Relaxed structures from a DFT study of a Si dangling bond (backed by three Si) near the interface of SiO2 on Si0.75Ge0.25(001) strained to Si

They can include metastable forms and reference structures, such as a clean host or a free molecule. Learned potentials proposed many of the starting structures, and made any amorphous part.

A reaction's end (Ge20H6O69Si113), relaxed in r2SCAN:
208
Lattice="10.8886 0 0 0 10.8886 0 0.5327 0.1803 30.2467" pbc="T T T"
O 2.834 8.186 0.131
O 8.317 2.729 0.233
Si 7.335 7.226 0.494
Si 9.133 8.732 0.542
Si 4.389 4.107 0.629
Si 1.698 7.071 0.575
Si 3.956 9.305 0.615
Si 1.249 1.261 0.697
Si 7.226 1.616 0.757
Si 9.408 3.82 0.849
H 9.165 10.177 1.456
Si 2.833 5.411 1.843
Si 2.822 0.034 1.941
Si 8.266 5.571 1.948
Si 0.119 8.134 1.93
Si 5.64 8.176 1.865
Si 5.662 2.787 2.059
Si 0.046 2.638 2.157
Si 8.179 0.156 2.29
Si 4.227 6.802 3.228
Si 4.203 1.398 3.312
Si 1.51 4.079 3.314
Si 9.69 6.785 3.349
Si 1.447 9.558 3.302
Si 6.996 4.175 3.394
Si 6.837 9.499 3.392
Si 9.649 1.379 3.601
Si 2.867 8.19 4.62
Si 2.88 2.763 4.704
Ge 0.151 5.425 4.748
Ge 5.525 5.465 4.735
Si 8.316 8.182 4.692
Ge 5.516 0.03 4.769
Si 8.298 2.82 4.823
Ge 0.131 10.821 4.84
Ge 1.528 1.401 6.148
Si 4.191 4.089 6.149
Ge 1.548 6.848 6.115
Ge 6.95 6.849 6.134
Si 4.154 9.512 6.121
Ge 6.929 1.419 6.175
Si 9.678 4.101 6.2
Si 9.607 9.482 6.183
Si 5.548 2.771 7.547
Si 2.872 5.457 7.534
Si 8.307 5.458 7.532
Si 5.545 8.205 7.513
Si 11.012 8.164 7.521
Si 2.854 10.883 7.527
Si 8.293 10.894 7.54
Si 11.019 2.734 7.555
Si 4.188 1.393 8.87
Si 9.64 1.378 8.912
Si 1.517 4.081 8.89
Si 6.953 4.096 8.897
Si 4.21 6.84 8.901
Si 9.658 6.814 8.886
Si 1.482 9.524 8.881
Si 6.915 9.544 8.888
Si 8.296 8.18 10.222
Si 2.884 2.751 10.27
Si 8.302 2.755 10.289
Ge 11.005 5.414 10.269
Ge 5.576 5.45 10.289
Si 2.854 8.208 10.269
Ge 5.527 10.92 10.267
Ge 10.999 10.869 10.292
Si 9.598 9.487 11.648
Ge 1.535 1.382 11.678
Ge 6.894 1.425 11.702
Si 4.222 4.079 11.693
Si 9.658 4.073 11.703
Ge 1.517 6.801 11.671
Ge 6.98 6.842 11.697
Si 4.167 9.576 11.68
Si 11.04 2.727 13.049
Si 10.938 8.112 13.007
Si 5.558 8.246 12.997
Si 8.226 10.835 12.99
Si 2.913 5.441 13.068
Si 8.336 5.44 13.097
Si 2.86 10.913 13.133
Si 5.538 2.791 13.162
Si 9.607 1.299 14.256
Si 1.42 9.44 14.315
Si 1.556 4.065 14.408
Si 4.269 6.896 14.373
Si 6.88 9.536 14.431
Si 6.978 4.143 14.505
Si 9.649 6.808 14.5
Si 4.185 1.427 14.561
Si 10.897 10.759 15.59
Si 8.374 2.66 15.707
Si 2.805 8.168 15.701
Ge 11.091 5.418 15.819
Ge 5.77 5.748 15.844
Si 8.272 8.226 15.807
Si 3.025 2.981 15.946
Ge 5.579 10.925 15.908
O 1.073 0.895 16.303
Si 10.079 3.624 16.987
Si 4.208 4.61 17.083
Si 1.815 6.583 17.123
Si 3.956 9.619 17.098
Si 9.418 9.763 17.1
Si 7.298 1.169 17.156
Si 0.812 2.011 17.45
O 2.319 2.632 17.447
Ge 6.939 7.186 17.504
O 3.028 5.615 17.651
O 8.37 10.913 17.654
H 3.026 10.544 17.804
H 9.652 3.995 18.348
O 5.017 3.986 18.352
O 1.105 7.225 18.44
O 9.994 8.977 18.423
O 6.8 2.016 18.46
Si 5.34 8.572 18.614
O 11.209 1.215 18.771
Si 6.318 3.417 19.113
O 7.548 4.482 19.148
O 9.592 6.428 19.195
Si 10.634 7.683 19.175
Si 8.011 6.035 19.384
O 5.938 9.864 19.457
O 4.759 7.54 19.763
Si 10.923 1.247 20.359
O 5.843 3.132 20.616
O 9.332 1.188 20.717
O 11.046 8.148 20.668
O 0.669 2.62 20.896
O 4.647 0.807 21.009
O 7.748 6.331 20.974
Si 5.638 10.424 20.954
O 0.703 10.79 20.983
O 3.256 2.989 21.246
Si 4.565 7.682 21.372
Si 4.714 2.36 21.469
O 1.585 4.984 21.643
Si 10.934 9.449 21.622
O 7.037 10.909 21.575
O 3.041 7.279 21.727
Si 8.594 0.265 21.841
Si 1.778 3.364 21.798
O 4.931 9.213 21.778
O 9.351 9.723 21.866
O 5.524 6.686 22.2
Si 7.018 6.118 22.412
Si 2.335 6.086 22.561
O 6.986 4.561 22.877
O 5.212 2.532 23.002
O 0.782 9.173 23.024
O 8.742 0.98 23.275
O 1.516 2.835 23.299
O 3.478 5.252 23.349
O 7.71 6.975 23.6
O 1.359 6.709 23.681
Si 6.205 3.505 23.84
H 1.963 3.248 24.045
Si 0.668 8.072 24.199
O 10.025 7.738 24.496
Si 8.095 1.21 24.729
O 7.21 2.566 24.687
O 5.335 4.359 24.906
Si 3.918 5.123 24.889
Si 8.585 7.216 24.941
O 7.195 10.8 25.142
O 2.736 4.219 25.548
O 1.351 8.635 25.534
O 4.05 6.58 25.562
O 8.716 5.805 25.743
O 9.328 1.431 25.751
O 7.963 8.365 25.908
O 5.446 8.838 25.955
H 2.838 10.605 26.093
Si 6.895 9.559 26.153
O 0.772 2.662 26.405
Si 4.554 7.666 26.656
Si 2.156 9.446 26.677
Si 2.05 3.546 26.85
Si 10.161 2.224 26.878
O 9.369 3.604 27.217
Si 8.983 5.186 27.218
O 3.258 8.405 27.291
O 3.159 2.595 27.537
O 6.949 10.195 27.649
O 5.306 4.166 27.658
O 5.417 6.842 27.76
O 1.126 9.975 27.814
O 1.651 4.735 27.857
O 10.222 6.023 27.878
O 5.433 1.477 27.998
O 10.334 1.171 28.11
O 7.625 5.36 28.07
Si 4.589 2.831 28.249
Si 6.042 5.46 28.336
Si 6.181 0.233 28.73
Si 0.592 5.529 28.78
Si 11.007 10.752 28.808
O 9.894 9.684 29.351
O 1.405 6.738 29.484
O 5.1 10.21 29.519
O 7.258 0.888 29.743
O 4.383 3.126 29.833
H 2.286 2.344 29.903
O 10.889 4.502 29.866
O 5.755 5.358 29.935
O 0.867 0.318 30.163

A reaction's end (Ge20H6O69Si113), relaxed in r2SCAN:
208
Lattice="10.8886 0 0 0 10.8886 0 0.5327 0.1803 30.2467" pbc="T T T"
O 2.845 8.161 0.144
O 8.323 2.709 0.245
Si 7.304 7.223 0.453
Si 8.742 9.097 0.527
Si 4.4 4.082 0.636
Si 1.738 7.033 0.606
Si 3.978 9.272 0.639
Si 1.248 1.205 0.682
Si 7.235 1.581 0.765
Si 9.432 3.79 0.83
H 10.262 8.734 1.125
Si 2.844 0.014 1.945
Si 2.856 5.373 1.871
Si 8.294 5.575 1.896
Si 5.645 8.136 1.901
Si 0.067 2.604 2.139
Si 5.685 2.769 2.056
Si 8.265 10.849 2.069
Si 0.319 8.03 2.181
Si 4.217 1.394 3.314
Si 1.509 4.047 3.317
Si 4.242 6.772 3.255
Si 7.029 4.165 3.367
Si 9.656 6.759 3.383
Si 6.846 9.522 3.375
Si 1.553 9.578 3.413
Si 9.64 1.256 3.475
Si 2.888 2.747 4.709
Si 8.334 2.742 4.742
Ge 5.558 5.434 4.738
Si 2.926 8.15 4.686
Si 8.299 8.191 4.698
Ge 0.157 5.394 4.757
Ge 0.129 10.823 4.848
Ge 5.526 10.902 4.766
Si 4.209 4.07 6.149
Ge 1.551 6.822 6.131
Ge 6.96 6.835 6.14
Ge 1.532 1.392 6.156
Ge 6.947 1.407 6.153
Si 9.673 4.041 6.168
Si 4.193 9.504 6.152
Si 9.618 9.466 6.186
Si 5.567 2.75 7.539
Si 2.887 5.436 7.539
Si 8.319 5.421 7.511
Si 11.017 8.146 7.527
Si 5.57 8.189 7.535
Si 2.86 10.867 7.532
Si 8.304 10.884 7.535
Si 0.139 2.722 7.559
Si 4.202 1.377 8.867
Si 9.649 1.364 8.913
Si 1.528 4.065 8.894
Si 6.962 4.08 8.893
Si 4.22 6.826 8.908
Si 9.665 6.783 8.877
Si 1.49 9.508 8.885
Si 6.937 9.534 8.897
Si 8.313 8.158 10.22
Si 2.898 2.735 10.269
Si 8.311 2.743 10.289
Ge 5.588 5.435 10.289
Ge 11.018 5.4 10.271
Si 2.863 8.195 10.273
Ge 5.538 10.907 10.269
Ge 11.008 10.856 10.293
Si 9.61 9.47 11.647
Ge 1.546 1.369 11.678
Ge 6.902 1.415 11.703
Si 4.231 4.067 11.693
Si 9.667 4.061 11.703
Ge 1.525 6.791 11.675
Ge 6.989 6.83 11.697
Si 4.177 9.565 11.682
Si 11.051 2.717 13.048
Si 10.949 8.103 13.011
Si 5.567 8.235 12.998
Si 8.235 10.822 12.986
Si 2.923 5.431 13.069
Si 8.347 5.43 13.098
Si 2.87 10.903 13.135
Si 5.547 2.783 13.163
Si 9.616 1.288 14.251
Si 1.43 9.432 14.319
Si 1.565 4.058 14.41
Si 4.278 6.886 14.375
Si 6.889 9.529 14.43
Si 6.986 4.137 14.506
Si 9.657 6.801 14.501
Si 4.193 1.421 14.562
Si 10.905 10.753 15.589
Si 8.384 2.653 15.702
Si 2.816 8.16 15.704
Ge 11.102 5.415 15.819
Ge 5.779 5.743 15.848
Si 8.28 8.22 15.807
Si 3.034 2.975 15.949
Ge 5.59 10.921 15.906
O 1.077 0.893 16.302
Si 10.084 3.623 16.983
Si 4.216 4.605 17.087
Si 1.823 6.579 17.129
Si 3.965 9.619 17.094
Si 9.426 9.759 17.098
Si 7.308 1.167 17.156
Si 0.815 2.011 17.448
O 2.324 2.627 17.45
Ge 6.944 7.188 17.507
O 3.036 5.608 17.655
O 8.377 10.909 17.654
H 3.032 10.546 17.794
H 9.651 3.993 18.342
O 5.026 3.983 18.356
O 1.113 7.221 18.446
O 10.003 8.975 18.421
O 6.814 2.019 18.458
Si 5.346 8.58 18.617
O 11.202 1.218 18.768
Si 6.33 3.417 19.116
O 7.556 4.486 19.155
O 9.599 6.429 19.199
Si 10.641 7.683 19.177
Si 8.017 6.04 19.387
O 5.94 9.875 19.46
O 4.758 7.552 19.763
Si 10.925 1.258 20.357
O 5.856 3.128 20.618
O 9.336 1.205 20.728
O 11.048 8.156 20.669
O 0.677 2.631 20.885
O 4.649 0.815 21.02
O 7.749 6.346 20.973
Si 5.642 10.434 20.958
O 0.706 10.8 20.977
O 3.263 3.005 21.235
Si 4.563 7.693 21.372
Si 4.717 2.371 21.471
O 1.586 4.998 21.629
Si 10.938 9.462 21.619
O 7.041 10.921 21.578
O 3.036 7.299 21.725
Si 8.597 0.279 21.85
Si 1.784 3.378 21.786
O 4.936 9.222 21.782
O 9.356 9.738 21.869
O 5.519 6.692 22.195
Si 7.016 6.133 22.41
Si 2.326 6.103 22.552
O 6.991 4.574 22.872
O 5.204 2.557 23.007
O 0.79 9.19 23.02
O 8.74 0.991 23.286
O 1.523 2.849 23.288
O 3.472 5.274 23.34
O 7.699 6.992 23.601
O 1.339 6.719 23.667
Si 6.202 3.529 23.84
H 1.968 3.262 24.034
Si 0.659 8.087 24.19
O 10.01 7.776 24.482
Si 8.085 1.231 24.737
O 7.203 2.588 24.688
O 5.339 4.4 24.899
Si 3.917 5.155 24.879
Si 8.576 7.247 24.938
O 7.176 10.824 25.145
O 2.741 4.248 25.539
O 4.03 6.615 25.549
O 1.343 8.639 25.529
O 9.312 1.456 25.768
O 8.726 5.845 25.75
O 7.945 8.392 25.903
O 5.424 8.856 25.969
H 2.786 10.633 26.124
Si 6.873 9.582 26.154
O 0.74 2.751 26.374
Si 4.524 7.687 26.662
Si 2.116 9.457 26.689
Si 2.023 3.614 26.84
Si 10.149 2.278 26.872
O 9.34 3.643 27.22
Si 8.958 5.223 27.229
O 3.228 8.425 27.302
O 3.095 2.644 27.557
O 6.924 10.218 27.649
O 5.276 4.159 27.661
O 1.636 4.834 27.821
O 5.364 6.842 27.768
O 1.056 9.96 27.813
O 10.177 6.058 27.931
O 5.334 1.452 27.984
O 7.582 5.384 28.048
O 10.376 1.248 28.112
Si 4.539 2.833 28.252
Si 6.003 5.461 28.333
Si 6.137 0.247 28.724
Si 0.568 5.553 28.797
Si 10.961 10.785 28.798
O 9.762 9.792 29.289
O 5.108 10.19 29.543
O 1.349 6.751 29.565
O 7.204 0.956 29.704
O 4.361 3.118 29.842
O 10.91 4.45 29.831
H 2.308 2.233 29.856
O 5.734 5.348 29.935
O 0.831 0.266 30.177

A reaction's end (Ge20H6O69Si113), relaxed in r2SCAN:
208
Lattice="10.8886 0 0 0 10.8886 0 0.5327 0.1803 30.2467" pbc="T T T"
O 8.346 2.631 0.203
O 2.794 8.168 0.154
Si 7.376 7.365 0.521
Si 4.392 4.113 0.635
Si 1.644 7.078 0.621
Si 3.942 9.268 0.635
Si 1.345 1.221 0.72
Si 9.626 3.498 0.683
Si 9.081 9.058 0.727
Si 7.231 1.52 0.766
H 9.029 4.822 1.264
Si 2.817 5.412 1.864
Si 0.074 8.221 1.947
Si 5.619 8.16 1.906
Si 5.693 2.782 2.041
Si 2.866 10.889 1.987
Si 8.07 5.877 2.147
Si 8.281 10.82 2.091
Si 0.116 2.52 2.219
Si 4.226 1.413 3.327
Si 1.503 4.08 3.328
Si 4.213 6.79 3.257
Si 1.462 9.548 3.342
Si 6.987 4.167 3.405
Si 9.725 6.867 3.424
Si 6.825 9.537 3.391
Si 9.578 1.261 3.522
Si 2.876 2.761 4.715
Si 2.869 8.179 4.654
Si 8.282 8.223 4.73
Ge 5.516 0.034 4.786
Si 8.32 2.778 4.78
Ge 0.143 5.417 4.771
Ge 5.517 5.459 4.76
Ge 0.117 10.823 4.841
Ge 1.545 6.841 6.138
Si 4.155 9.514 6.137
Ge 1.515 1.397 6.151
Ge 6.931 1.427 6.175
Si 4.184 4.082 6.169
Si 9.665 4.072 6.19
Ge 6.944 6.849 6.152
Si 9.604 9.497 6.209
Si 8.302 5.44 7.528
Si 5.541 8.206 7.53
Si 11.003 8.16 7.534
Si 2.843 10.878 7.533
Si 11.017 2.732 7.562
Si 5.548 2.765 7.556
Si 2.87 5.456 7.553
Si 8.291 10.909 7.557
Si 4.183 1.386 8.874
Si 9.639 1.384 8.928
Si 1.513 4.077 8.901
Si 6.948 4.094 8.906
Si 4.207 6.841 8.917
Si 9.651 6.8 8.887
Si 1.476 9.521 8.892
Si 6.915 9.546 8.897
Si 8.295 8.173 10.224
Si 2.883 2.746 10.275
Si 8.299 2.758 10.301
Ge 5.574 5.45 10.299
Ge 11.002 5.41 10.277
Si 2.849 8.208 10.281
Ge 5.522 10.917 10.274
Ge 10.995 10.867 10.302
Ge 1.535 1.378 11.686
Ge 6.889 1.423 11.707
Si 4.219 4.075 11.699
Si 9.656 4.072 11.713
Ge 1.513 6.798 11.679
Ge 6.979 6.841 11.704
Si 9.596 9.48 11.652
Si 4.164 9.574 11.689
Si 10.937 8.11 13.013
Si 5.557 8.243 13.003
Si 8.222 10.831 12.991
Si 11.04 2.725 13.055
Si 2.911 5.438 13.074
Si 8.335 5.44 13.104
Si 2.859 10.911 13.142
Si 5.536 2.789 13.168
Si 9.606 1.294 14.255
Si 1.42 9.436 14.32
Si 1.556 4.062 14.416
Si 4.27 6.891 14.377
Si 6.879 9.535 14.435
Si 6.977 4.141 14.509
Si 9.649 6.807 14.506
Si 4.184 1.426 14.569
Si 10.897 10.757 15.59
Si 8.375 2.657 15.706
Si 2.808 8.165 15.705
Ge 11.091 5.416 15.825
Ge 5.77 5.745 15.849
Si 8.274 8.227 15.809
Ge 5.579 10.923 15.913
Si 3.025 2.978 15.954
O 1.074 0.9 16.295
Si 10.076 3.623 16.989
Si 4.21 4.607 17.091
Si 1.818 6.581 17.125
Si 3.959 9.615 17.103
Si 9.42 9.763 17.102
Si 7.3 1.168 17.157
Si 0.809 2.009 17.448
O 2.317 2.628 17.455
Ge 6.943 7.186 17.504
O 3.03 5.612 17.657
O 8.37 10.911 17.657
H 3.029 10.538 17.814
H 9.643 3.992 18.348
O 5.019 3.986 18.36
O 1.111 7.228 18.44
O 9.995 8.975 18.424
O 6.806 2.019 18.459
Si 5.346 8.572 18.618
O 11.198 1.2 18.76
Si 6.323 3.416 19.117
O 7.55 4.485 19.156
O 9.598 6.423 19.186
Si 10.637 7.68 19.171
Si 8.017 6.038 19.382
O 5.94 9.867 19.461
O 4.771 7.538 19.765
Si 10.923 1.243 20.35
O 5.853 3.121 20.618
O 9.335 1.191 20.722
O 11.047 8.142 20.665
O 0.677 2.619 20.869
O 4.649 0.801 21.025
O 7.759 6.348 20.969
Si 5.644 10.422 20.961
O 0.703 10.787 20.975
O 3.263 2.985 21.236
Si 4.575 7.677 21.374
Si 4.719 2.358 21.472
O 1.594 4.983 21.61
Si 10.935 9.447 21.615
O 7.041 10.913 21.58
O 3.048 7.282 21.722
Si 8.599 0.264 21.844
Si 1.782 3.363 21.774
O 4.945 9.206 21.785
O 9.352 9.72 21.859
O 5.532 6.676 22.199
Si 7.031 6.118 22.406
Si 2.335 6.082 22.539
O 7.017 4.553 22.85
O 5.213 2.547 23.006
O 0.782 9.168 23.016
O 8.752 0.969 23.282
O 1.507 2.84 23.275
O 3.481 5.25 23.326
O 7.714 6.966 23.605
O 1.341 6.692 23.651
Si 6.228 3.515 23.825
H 1.99 3.221 24.016
Si 0.667 8.06 24.182
O 10.024 7.742 24.5
Si 8.094 1.207 24.731
O 7.221 2.57 24.678
O 5.378 4.405 24.879
Si 3.935 5.119 24.861
Si 8.584 7.222 24.946
O 7.18 10.804 25.139
O 2.794 4.148 25.497
O 1.374 8.61 25.507
O 4.011 6.57 25.554
O 9.321 1.423 25.764
O 8.722 5.821 25.766
O 7.953 8.374 25.903
O 5.429 8.82 25.921
Si 6.868 9.557 26.14
H 2.817 10.608 26.086
O 0.75 2.714 26.374
Si 4.531 7.661 26.637
Si 2.141 9.441 26.661
Si 2.042 3.579 26.808
Si 10.157 2.24 26.872
O 9.339 3.604 27.216
Si 8.951 5.184 27.237
O 3.249 8.411 27.287
O 3.085 2.638 27.601
O 6.892 10.186 27.638
O 5.273 4.152 27.652
O 1.657 4.866 27.702
O 5.394 6.835 27.738
O 1.075 9.95 27.769
O 5.335 1.44 27.974
O 10.165 6.006 27.962
O 10.375 1.211 28.114
O 7.586 5.352 28.072
Si 4.55 2.824 28.256
Si 6.003 5.453 28.328
Si 6.114 0.218 28.718
Si 0.605 5.503 28.741
Si 11.029 10.772 28.803
O 9.909 9.78 29.421
O 5.066 10.176 29.53
O 1.358 6.67 29.555
O 7.177 0.917 29.71
O 11.017 4.287 29.711
O 4.416 3.113 29.847
O 5.716 5.378 29.927
H 2.373 2.404 30.023
O 1.005 0.334 30.088

A reaction's end (Ge20H6O69Si113), relaxed in r2SCAN:
208
Lattice="10.8886 0 0 0 10.8886 0 0.5327 0.1803 30.2467" pbc="T T T"
O 8.333 2.711 0.247
O 2.821 8.198 0.152
Si 4.409 4.117 0.635
Si 1.663 7.103 0.594
Si 3.941 9.321 0.628
Si 1.287 1.282 0.71
Si 9.148 9.106 0.745
Si 7.255 1.567 0.76
Si 9.448 3.781 0.834
Si 7.458 7.38 0.757
Si 2.818 5.417 1.845
Si 5.586 8.205 1.94
Si 2.832 0.042 1.969
Si 8.327 5.527 1.965
Si 0.101 8.205 1.964
Si 5.688 2.772 2.051
Si 8.296 10.852 2.093
Si 0.052 2.61 2.176
Si 4.221 1.406 3.323
Si 1.507 4.073 3.317
Si 4.21 6.778 3.257
Si 1.476 9.556 3.341
Si 7.005 4.153 3.395
Si 9.706 6.808 3.374
Si 6.857 9.553 3.406
Si 9.618 1.28 3.517
Si 2.881 2.763 4.708
Ge 5.539 5.449 4.742
Si 2.876 8.174 4.652
Si 8.302 8.189 4.708
Si 8.316 2.758 4.778
Ge 0.145 5.413 4.758
Ge 0.129 10.822 4.839
Ge 5.513 10.913 4.787
Ge 1.525 1.398 6.149
Ge 1.541 6.836 6.128
Ge 6.95 6.842 6.143
Si 4.159 9.502 6.138
Ge 6.935 1.412 6.174
Si 4.196 4.081 6.155
Si 9.667 4.061 6.178
Si 9.615 9.479 6.189
Si 5.552 2.759 7.549
Si 2.874 5.449 7.539
Si 8.308 5.432 7.52
Si 5.548 8.196 7.526
Si 11.008 8.155 7.53
Si 2.849 10.875 7.53
Si 8.297 10.888 7.545
Si 11.02 2.727 7.556
Si 4.189 1.382 8.871
Si 9.642 1.372 8.916
Si 1.518 4.071 8.893
Si 6.953 4.086 8.899
Si 4.209 6.832 8.909
Si 9.656 6.793 8.881
Si 1.481 9.516 8.887
Si 6.92 9.537 8.894
Si 8.299 8.164 10.219
Si 2.885 2.74 10.27
Si 8.303 2.748 10.292
Ge 5.576 5.44 10.291
Ge 11.007 5.404 10.272
Si 2.854 8.202 10.275
Ge 5.528 10.911 10.27
Ge 10.998 10.861 10.296
Si 9.598 9.474 11.646
Ge 1.536 1.373 11.681
Ge 6.894 1.417 11.704
Si 4.221 4.07 11.695
Si 9.659 4.065 11.706
Ge 1.516 6.794 11.674
Ge 6.98 6.833 11.698
Si 4.168 9.569 11.684
Si 10.939 8.105 13.009
Si 5.559 8.238 12.999
Si 8.226 10.825 12.988
Si 11.041 2.719 13.051
Si 2.914 5.433 13.07
Si 8.337 5.433 13.098
Si 2.861 10.906 13.136
Si 5.539 2.784 13.164
Si 9.608 1.289 14.253
Si 1.421 9.432 14.317
Si 1.557 4.059 14.411
Si 4.27 6.888 14.374
Si 6.881 9.529 14.432
Si 6.979 4.136 14.506
Si 9.649 6.802 14.502
Si 4.186 1.421 14.564
Si 10.898 10.753 15.59
Si 8.376 2.652 15.704
Si 2.807 8.161 15.703
Ge 11.092 5.413 15.82
Ge 5.771 5.742 15.846
Si 8.273 8.221 15.807
Si 3.027 2.975 15.949
Ge 5.581 10.919 15.909
O 1.075 0.891 16.3
Si 10.078 3.619 16.985
Si 4.21 4.604 17.087
Si 1.816 6.577 17.125
Si 3.957 9.614 17.098
Si 9.42 9.758 17.1
Si 7.3 1.164 17.156
Si 0.811 2.007 17.447
O 2.319 2.625 17.449
Ge 6.939 7.184 17.504
O 3.029 5.608 17.654
O 8.37 10.907 17.655
H 3.026 10.54 17.802
H 9.647 3.987 18.345
O 5.018 3.982 18.356
O 1.108 7.221 18.442
O 9.996 8.972 18.423
O 6.805 2.015 18.459
Si 5.341 8.571 18.616
O 11.204 1.209 18.766
Si 6.322 3.413 19.115
O 7.55 4.482 19.153
O 9.594 6.423 19.193
Si 10.635 7.679 19.174
Si 8.012 6.035 19.384
O 5.937 9.864 19.459
O 4.759 7.54 19.764
Si 10.922 1.246 20.354
O 5.849 3.124 20.617
O 9.332 1.189 20.719
O 11.044 8.145 20.668
O 0.672 2.618 20.887
O 4.648 0.805 21.017
O 7.749 6.34 20.972
Si 5.64 10.422 20.957
O 0.703 10.788 20.976
O 3.259 2.988 21.239
Si 4.565 7.681 21.372
Si 4.715 2.359 21.47
O 1.588 4.983 21.626
Si 10.934 9.449 21.618
O 7.039 10.908 21.578
O 3.039 7.282 21.726
Si 8.596 0.266 21.843
Si 1.78 3.363 21.788
O 4.934 9.21 21.781
O 9.353 9.724 21.867
O 5.522 6.682 22.199
Si 7.019 6.122 22.409
Si 2.329 6.085 22.551
O 6.995 4.562 22.868
O 5.208 2.543 23.004
O 0.786 9.174 23.018
O 8.743 0.982 23.277
O 1.516 2.839 23.29
O 3.473 5.257 23.344
O 7.706 6.979 23.601
O 1.339 6.7 23.662
Si 6.209 3.515 23.834
H 1.972 3.243 24.035
Si 0.665 8.07 24.188
O 10.019 7.755 24.493
Si 8.092 1.218 24.729
O 7.209 2.574 24.684
O 5.346 4.384 24.896
Si 3.921 5.131 24.882
Si 8.581 7.228 24.939
O 7.189 10.809 25.141
O 2.753 4.211 25.541
O 1.364 8.618 25.519
O 4.036 6.587 25.561
O 8.721 5.821 25.747
O 9.321 1.442 25.756
O 7.954 8.374 25.908
O 5.436 8.84 25.945
Si 6.882 9.567 26.148
H 2.823 10.609 26.08
O 0.757 2.701 26.387
Si 4.541 7.675 26.652
Si 2.144 9.449 26.665
Si 2.034 3.579 26.843
Si 10.156 2.246 26.874
O 9.356 3.62 27.218
Si 8.968 5.199 27.223
O 3.251 8.419 27.293
O 3.113 2.63 27.577
O 6.925 10.197 27.647
O 5.284 4.168 27.652
O 1.628 4.801 27.81
O 5.402 6.849 27.759
O 1.09 9.973 27.779
O 10.18 6.043 27.923
O 5.371 1.461 27.968
O 10.352 1.206 28.109
O 7.601 5.372 28.062
Si 4.566 2.834 28.25
Si 6.019 5.46 28.33
Si 6.155 0.247 28.717
Si 0.58 5.547 28.783
Si 11.023 10.781 28.802
O 9.914 9.76 29.412
O 1.381 6.751 29.506
O 5.104 10.21 29.534
H 7.708 7.33 29.568
O 7.223 0.95 29.698
O 4.421 3.128 29.839
O 10.92 4.47 29.847
O 5.762 5.379 29.936
H 2.345 2.411 29.973
O 0.964 0.35 30.108
